Relaxed structures: In0.5625Ga0.4375As/AlAs0.375Sb0.625 on In0.625Al0.375As(001)

Each layer is strained to the substrate's lattice, and an alloy is one quasirandom cell.

Bulk AlAs0.375Sb0.625, strained in its (001) plane (AlAs0.375Sb0.625), relaxed in r2SCAN+rVV10:
{"group": "Pm", "cell": {"a": 8.383, "b": 8.383, "c": 12.037, "beta": 90.0}, "sites": [["Al", "1a", 0.252, 0, 0.312], ["Al", "1a", 0.2638, 0, 0.8184], ["Al", "1a", 0.7346, 0, 0.8218], ["Al", "1a", 0.7499, 0, 0.3259], ["Al", "1b", 0.2501, 0.5, 0.808], ["Al", "1b", 0.2626, 0.5, 0.304], ["Al", "1b", 0.7351, 0.5, 0.3177], ["Al", "1b", 0.7499, 0.5, 0.8119], ["Al", "2c", 0.0015, 0.2349, 0.5546], ["Al", "2c", 0.0143, 0.2493, 0.0748], ["Al", "2c", 0.4876, 0.2366, 0.0655], ["Al", "2c", 0.4976, 0.2493, 0.5457], ["As", "1a", 0.0051, 0, 0.4313], ["As", "1a", 0.4954, 0, 0.9433], ["As", "1a", 0.4961, 0, 0.4323], ["As", "1b", 0.4938, 0.5, 0.4328], ["As", "2c", 0.2556, 0.2461, 0.1932], ["Sb", "1a", 0.003, 0, 0.9419], ["Sb", "1b", 0.0036, 0.5, 0.4331], ["Sb", "1b", 0.004, 0.5, 0.9426], ["Sb", "1b", 0.4963, 0.5, 0.9424], ["Sb", "2c", 0.254, 0.2449, 0.6826], ["Sb", "2c", 0.7453, 0.2452, 0.6827], ["Sb", "2c", 0.7465, 0.2459, 0.1913]]}

A superlattice of the two layers (24 Al, 35 As, 11 Ga, 13 In and 13 Sb atoms), relaxed in r2SCAN:
96
Lattice="8.3835 0 0 0 8.3835 0 0 0 35.6297" pbc="T T T"
In 0.006 4.141 0.691
Ga 4.179 4.2 0.652
In 4.182 8.376 0.692
In 0.005 0.049 0.76
As 6.183 4.177 2.148
As 2.198 4.258 2.128
As 6.266 0.02 2.318
As 2.112 8.305 2.3
Ga 6.244 2.155 3.635
Ga 2.115 6.224 3.613
Ga 6.269 6.234 3.589
In 2.126 2.148 3.696
As 4.2 6.191 4.989
As 8.375 6.18 4.958
As 4.311 2.191 5.147
As 8.257 2.198 5.081
Ga 4.229 4.238 6.508
Ga 8.343 4.228 6.486
In 4.231 8.336 6.526
In 8.336 8.343 6.512
As 2.093 4.2 7.813
As 6.289 4.302 7.929
As 2.1 0.006 8.025
As 6.275 8.277 8.142
In 2.121 2.169 9.504
In 6.273 2.161 9.5
In 2.118 6.228 9.5
Ga 6.275 6.225 9.491
As 8.272 6.255 10.91
As 0 2.113 11.038
As 4.314 6.167 11.002
As 4.206 2.217 11.125
In 4.251 8.345 12.515
In 8.327 8.332 12.514
Ga 4.251 4.231 12.559
In 8.336 4.231 12.559
As 2.196 4.317 13.936
As 2.097 8.256 13.993
As 6.203 4.198 14.124
As 6.289 8.38 14.184
In 2.1 2.109 15.369
Ga 2.125 6.271 15.436
Ga 6.277 2.109 15.525
Ga 6.27 6.276 15.538
As 4.224 2.095 16.918
As 8.346 2.111 16.921
As 0.054 6.269 16.855
As 4.148 6.288 16.895
Al 4.101 0.011 18.248
Al 4.101 4.183 18.25
Al 0.101 8.368 18.239
Al 0.1 4.206 18.266
As 2.105 0.015 19.716
As 2.111 4.176 19.727
Sb 6.28 4.194 19.741
Sb 6.287 8.38 19.73
Al 2.168 6.288 21.089
Al 2.103 2.095 21.152
Al 6.289 2.093 21.32
Al 6.184 6.289 21.298
As 0.04 2.096 22.616
As 4.156 2.094 22.614
As 4.126 6.289 22.638
Sb 0.038 6.289 22.695
Al 4.167 0.009 24.006
Al 4.167 4.183 24.007
Al 0.015 0.14 24.13
Al 0.015 4.053 24.129
Sb 2.133 0.047 25.674
Sb 6.245 0.043 25.668
Sb 2.131 4.146 25.677
Sb 6.246 4.15 25.671
Al 2.094 6.29 27.193
Al 6.292 6.29 27.236
Al 2.209 2.094 27.321
Al 6.159 2.094 27.355
Sb 0.024 2.087 28.822
As 4.153 2.096 28.818
Sb 0.034 6.297 28.834
Sb 4.164 6.289 28.813
Al 4.09 0.118 30.298
Al 4.093 4.075 30.297
Al 0.124 4.183 30.421
Al 0.119 0.009 30.457
Sb 6.257 4.14 31.823
As 2.153 4.152 31.845
As 2.171 0.04 31.87
Sb 6.232 0.052 31.853
Al 2.243 6.275 33.191
Al 2.132 2.109 33.321
Al 6.118 6.274 33.335
Al 6.276 2.111 33.5
Sb 0.017 6.307 34.627
As 0.053 2.077 34.717
As 4.158 2.182 34.816
As 4.149 6.204 34.787
